Relaxed structures: Fm-3m DyH2(111) on F-43m SiGe(110)

11 cells of DyH2(111) on 6 of SiGe(110), with [2-31] along [1-1-1]; the film is strained by +4.3% and −2.2% in the plane and −0.2% along its normal. The learned potential PET-MAD placed the film on the substrate, for up to three pairs of terminations. DFT then relaxed up to 6 Å on each side of the interface, with the rest of the substrate held and the rest of the film rigid, and the same atoms of each slab alone.

The interface (44 Dy, 72 Ge, 100 H and 72 Si atoms), relaxed in r2SCAN+rVV10:
288
Lattice="7.8213 5.5305 0 -7.8213 11.061 0 0 0 50.4" pbc="T T F"
H -1.949 3.64 7.643
H 1.962 3.64 7.643
H -5.859 9.171 7.643
H -1.949 9.171 7.643
H 1.962 9.171 7.643
H -1.949 14.701 7.643
H 0.014 0.519 7.673
H -3.897 6.05 7.673
H 0.014 6.05 7.673
H 3.924 6.05 7.673
H -3.897 11.58 7.673
H 0.014 11.581 7.673
Si 0.007 1.399 8.88
Ge 1.963 2.748 8.896
Si -3.903 6.929 8.88
Si 0.007 6.929 8.88
Si 3.918 6.929 8.88
Ge -1.948 8.278 8.896
Ge 1.963 8.278 8.896
Ge 5.874 8.278 8.896
Si -3.903 12.46 8.88
Si 0.007 12.46 8.88
Ge -1.948 13.809 8.896
Ge 1.963 13.809 8.896
Si -1.95 4.153 10.815
Si 1.961 4.153 10.815
Si 5.872 4.153 10.815
Ge -3.903 5.533 10.816
Ge 0.007 5.533 10.816
Ge 3.918 5.533 10.816
Si -5.86 9.684 10.815
Si -1.95 9.684 10.815
Si 1.961 9.684 10.815
Ge -7.814 11.063 10.816
Ge -3.903 11.063 10.816
Ge 0.007 11.063 10.816
Si 0.003 1.384 12.768
Ge -1.952 2.767 12.77
Ge 1.959 2.767 12.77
Si -3.908 6.914 12.768
Si 0.003 6.914 12.768
Si 3.913 6.914 12.768
Ge -5.862 8.297 12.77
Ge -1.952 8.297 12.77
Ge 1.959 8.297 12.77
Si -3.908 12.445 12.768
Si 0.003 12.445 12.768
Ge -1.951 13.828 12.77
Ge 0 0 14.724
Si -1.955 4.148 14.724
Si 1.955 4.148 14.724
Si 5.866 4.148 14.724
Ge -3.911 5.531 14.724
Ge 0 5.53 14.724
Ge 3.911 5.53 14.724
Si -5.866 9.678 14.724
Si -1.955 9.678 14.724
Si 1.955 9.678 14.724
Ge -3.911 11.061 14.724
Ge 0 11.061 14.724
Si 0 1.383 16.679
Ge -1.955 2.765 16.679
Ge 1.955 2.765 16.679
Si -3.911 6.913 16.679
Si 0 6.913 16.679
Si 3.911 6.913 16.679
Ge -5.866 8.296 16.679
Ge -1.955 8.296 16.679
Ge 1.955 8.296 16.679
Si -3.911 12.444 16.679
Si 0 12.444 16.679
Ge -1.955 13.826 16.679
Ge 0 0 18.635
Si -1.955 4.148 18.635
Si 1.955 4.148 18.635
Si 5.866 4.148 18.635
Ge -3.911 5.531 18.635
Ge 0 5.53 18.635
Ge 3.911 5.53 18.635
Si -5.866 9.678 18.635
Si -1.955 9.678 18.635
Si 1.955 9.678 18.635
Ge -3.911 11.061 18.635
Ge 0 11.061 18.635
Si 0 1.383 20.59
Ge -1.955 2.765 20.59
Ge 1.955 2.765 20.59
Si -3.911 6.913 20.59
Si 0 6.913 20.59
Si 3.911 6.913 20.59
Ge -5.866 8.296 20.59
Ge -1.955 8.296 20.59
Ge 1.955 8.296 20.59
Si -3.911 12.444 20.59
Si 0 12.444 20.59
Ge -1.955 13.826 20.59
Ge 0 0 22.545
Si -1.955 4.148 22.545
Si 1.955 4.148 22.545
Si 5.866 4.148 22.545
Ge -3.911 5.531 22.545
Ge 0 5.53 22.545
Ge 3.911 5.53 22.545
Si -5.866 9.678 22.545
Si -1.955 9.678 22.545
Si 1.955 9.678 22.545
Ge -3.911 11.061 22.545
Ge 0 11.061 22.545
Si 0 1.383 24.501
Ge -1.955 2.765 24.501
Ge 1.955 2.765 24.501
Si -3.911 6.913 24.501
Si 0 6.913 24.501
Si 3.911 6.913 24.501
Ge -5.866 8.296 24.501
Ge -1.955 8.296 24.501
Ge 1.955 8.296 24.501
Si -3.911 12.444 24.501
Si 0 12.444 24.501
Ge -1.955 13.826 24.501
Si 1.897 4.142 26.436
Si -2 4.176 26.425
Si 5.811 4.174 26.425
Si -5.86 9.684 26.443
Ge -3.879 11.019 26.431
Ge -0.02 16.544 26.402
Ge 3.834 5.528 26.453
Ge -0.034 5.565 26.525
Si -1.911 9.658 26.497
Si 1.945 9.659 26.526
Ge 0.016 11.077 26.457
Ge 3.875 11.108 26.49
Ge 5.768 8.166 28.227
Si -0.092 1.307 28.33
Ge 1.897 2.629 28.28
Si -3.905 12.423 28.347
Si -0.001 12.567 28.337
Si -3.919 7.029 28.427
Ge -2.002 13.868 28.369
Si 3.803 6.833 28.459
Ge -5.875 8.432 28.477
Ge -1.917 8.354 28.548
Si -0.024 6.848 28.612
Ge 1.914 8.322 28.579
Si -2.109 3.918 30.151
Si 1.956 3.768 30.316
Ge -3.744 5.641 30.331
Ge 7.588 5.701 30.42
Si -5.94 9.891 30.43
Ge 0.05 11.422 30.369
Si -2.027 15.062 30.445
Ge -0.073 5.237 30.481
Ge 3.729 5.478 30.454
Si 1.907 9.861 30.534
Ge -3.921 11.318 30.454
Si -1.899 9.749 30.569
H 1.13 6.729 32.598
H 4.779 7.678 32.649
H -5.384 8.067 32.638
Dy 1.206 1.173 32.738
Dy -1.009 7.121 32.666
Dy -3.163 13.228 32.748
Dy 0.337 14.153 32.654
H 0.445 3.167 32.804
Dy -1.605 3.716 32.846
Dy 5.503 5.659 32.788
Dy 2.704 8.116 32.786
Dy -4.008 9.678 32.806
H -1.113 12.627 32.825
Dy 1.873 4.745 32.858
Dy 3.138 11.631 32.923
H 3.985 4.175 33.049
Dy -0.307 10.592 32.971
H -0.227 16.195 33.237
H -2.436 5.679 33.293
H -3.213 7.695 33.486
H 0.382 8.547 33.519
H -4.608 11.687 33.49
H -0.935 1.691 33.618
H 2.523 2.707 33.621
H 4.04 9.629 33.628
H -6.008 10.025 33.588
H -2.448 11.17 33.561
H 1.038 12.206 33.601
H -1.73 14.662 33.643
H -0.186 5.26 33.663
H 3.337 6.211 33.683
H 1.787 10.088 33.812
H -1.697 9.196 34.397
H 1.106 1.122 34.997
H -0.98 7.088 34.969
H 2.55 8.13 35.023
H -3.944 9.668 35.041
H -3.142 13.171 35.002
H 0.384 14.168 34.968
H -1.731 3.637 35.122
H 1.847 4.645 35.106
H 5.408 5.642 35.054
H 3.302 11.711 35.117
H -0.294 10.764 35.162
Dy -3.05 7.72 35.8
Dy 0.412 8.683 35.8
Dy -5.975 10.159 35.842
Dy -2.398 11.119 35.82
Dy -0.986 1.643 35.876
Dy 2.575 2.624 35.863
Dy -0.254 5.165 35.885
Dy 3.293 6.178 35.886
Dy 4 9.664 35.883
Dy 1.156 12.222 35.883
Dy -1.683 14.686 35.861
H 0.495 3.15 36.527
H 4.045 4.148 36.529
H -2.37 5.696 36.526
H 1.191 6.705 36.521
H 4.757 7.687 36.541
H -5.165 8.193 36.52
H -4.501 11.68 36.526
H -0.955 12.679 36.518
H -0.237 16.227 36.523
H -1.624 9.199 36.63
H 1.887 10.2 36.551
H -0.945 1.645 38.041
H 2.61 2.651 38.041
H -0.234 5.165 38.041
H 3.321 6.17 38.041
H -3.078 7.678 38.041
H 0.477 8.684 38.041
H 4.032 9.69 38.041
H -5.922 10.192 38.041
H -2.367 11.198 38.041
H 1.188 12.203 38.041
H -1.656 14.717 38.041
Dy 0.512 3.163 38.783
Dy 4.067 4.168 38.783
Dy -2.333 5.677 38.783
Dy 1.223 6.682 38.783
Dy 4.778 7.688 38.783
Dy -5.177 8.191 38.783
Dy -1.622 9.196 38.783
Dy 1.934 10.202 38.783
Dy -4.466 11.71 38.783
Dy -0.911 12.716 38.783
Dy -0.2 16.235 38.783
H 1.257 1.165 39.545
H -1.587 3.678 39.545
H 1.968 4.684 39.545
H 5.523 5.689 39.545
H -0.876 7.198 39.545
H 2.679 8.203 39.545
H -3.72 9.712 39.545
H -0.165 10.717 39.545
H 3.39 11.723 39.545
H -3.009 13.231 39.545
H 0.546 14.237 39.545
H 0.532 3.172 41.081
H 4.088 4.178 41.081
H -2.312 5.686 41.081
H 1.243 6.692 41.081
H 4.798 7.697 41.081
H -5.156 8.2 41.081
H -1.601 9.206 41.081
H 1.954 10.211 41.081
H -4.445 11.72 41.081
H -0.89 12.725 41.081
H -0.179 16.244 41.081
Dy 1.284 1.171 41.738
Dy -1.56 3.685 41.738
Dy 1.995 4.69 41.738
Dy 5.55 5.696 41.738
Dy -0.849 7.204 41.738
Dy 2.706 8.21 41.738
Dy -3.693 9.718 41.738
Dy -0.138 10.723 41.738
Dy 3.417 11.729 41.738
Dy -2.982 13.237 41.738
Dy 0.573 14.243 41.738
H -0.829 1.685 42.656
H 2.726 2.691 42.656
H -0.118 5.205 42.656
H 3.437 6.21 42.656
H -2.962 7.718 42.656
H 0.593 8.724 42.656
H 4.148 9.729 42.656
H -5.806 10.232 42.656
H -2.251 11.238 42.656
H 1.304 12.243 42.656
H -1.54 14.757 42.656

The strained slab of Fm-3m DyH2(111) alone (44 Dy and 88 H atoms), relaxed in r2SCAN+rVV10:
132
Lattice="7.8213 5.5305 0 -7.8213 11.061 0 0 0 24" pbc="T T F"
H 0.305 3.113 6.719
H 3.86 4.118 6.719
H -2.539 5.626 6.719
H 1.016 6.632 6.719
H 4.571 7.638 6.719
H -5.383 8.14 6.719
H -1.828 9.146 6.719
H 1.727 10.152 6.719
H -4.672 11.66 6.719
H -1.117 12.665 6.719
H -0.406 16.185 6.719
Dy 1.035 1.111 7.658
Dy -1.81 3.625 7.658
Dy 1.746 4.63 7.658
Dy 5.301 5.636 7.658
Dy -1.099 7.144 7.658
Dy 2.457 8.15 7.658
Dy -3.943 9.658 7.658
Dy -0.388 10.664 7.658
Dy 3.168 11.669 7.658
Dy -3.232 13.178 7.658
Dy 0.323 14.183 7.658
H -1.051 1.629 8.251
H 2.504 2.635 8.251
H -0.34 5.148 8.251
H 3.215 6.154 8.251
H -3.184 7.662 8.251
H 0.371 8.668 8.251
H 3.926 9.673 8.251
H -6.028 10.176 8.251
H -2.473 11.182 8.251
H 1.082 12.187 8.251
H -1.762 14.701 8.251
H 1.077 1.121 9.801
H -1.767 3.635 9.801
H 1.788 4.641 9.801
H 5.343 5.646 9.801
H -1.056 7.154 9.801
H 2.499 8.16 9.801
H -3.9 9.668 9.801
H -0.345 10.674 9.801
H 3.21 11.679 9.801
H -3.189 13.188 9.801
H 0.366 14.193 9.801
Dy -1.013 1.637 10.517
Dy 2.543 2.643 10.517
Dy -0.302 5.157 10.517
Dy 3.254 6.162 10.517
Dy -3.146 7.671 10.517
Dy 0.409 8.676 10.517
Dy 3.965 9.682 10.517
Dy -5.99 10.185 10.517
Dy -2.435 11.19 10.517
Dy 1.12 12.196 10.517
Dy -1.724 14.71 10.517
H 0.442 3.16 11.279
H 3.997 4.166 11.279
H -2.403 5.674 11.279
H 1.153 6.68 11.279
H 4.708 7.685 11.279
H -5.247 8.188 11.279
H -1.692 9.194 11.279
H 1.864 10.199 11.279
H -4.536 11.707 11.279
H -0.98 12.713 11.279
H -0.269 16.233 11.279
H -0.99 1.642 12.75
H 2.565 2.648 12.75
H -0.279 5.162 12.75
H 3.276 6.167 12.75
H -3.123 7.676 12.75
H 0.432 8.681 12.75
H 3.987 9.687 12.75
H -5.967 10.189 12.75
H -2.412 11.195 12.75
H 1.143 12.2 12.75
H -1.701 14.714 12.75
Dy 0.467 3.16 13.491
Dy 4.022 4.166 13.491
Dy -2.377 5.674 13.491
Dy 1.178 6.68 13.491
Dy 4.733 7.685 13.491
Dy -5.222 8.188 13.491
Dy -1.666 9.193 13.491
Dy 1.889 10.199 13.491
Dy -4.511 11.707 13.491
Dy -0.955 12.713 13.491
Dy -0.244 16.232 13.491
H 1.212 1.162 14.254
H -1.632 3.676 14.254
H 1.923 4.681 14.254
H 5.478 5.687 14.254
H -0.921 7.195 14.254
H 2.634 8.201 14.254
H -3.765 9.709 14.254
H -0.21 10.714 14.254
H 3.345 11.72 14.254
H -3.054 13.228 14.254
H 0.501 14.234 14.254
H 0.487 3.17 15.789
H 4.043 4.175 15.789
H -2.357 5.684 15.789
H 1.199 6.689 15.789
H 4.754 7.695 15.789
H -5.201 8.197 15.789
H -1.646 9.203 15.789
H 1.909 10.208 15.789
H -4.49 11.717 15.789
H -0.935 12.722 15.789
H -0.224 16.242 15.789
Dy 1.239 1.168 16.447
Dy -1.605 3.682 16.447
Dy 1.95 4.687 16.447
Dy 5.505 5.693 16.447
Dy -0.894 7.201 16.447
Dy 2.661 8.207 16.447
Dy -3.738 9.715 16.447
Dy -0.183 10.721 16.447
Dy 3.372 11.726 16.447
Dy -3.027 13.234 16.447
Dy 0.528 14.24 16.447
H -0.874 1.682 17.365
H 2.681 2.688 17.365
H -0.163 5.202 17.365
H 3.393 6.207 17.365
H -3.007 7.716 17.365
H 0.548 8.721 17.365
H 4.104 9.727 17.365
H -5.851 10.229 17.365
H -2.296 11.235 17.365
H 1.259 12.241 17.365
H -1.585 14.754 17.365
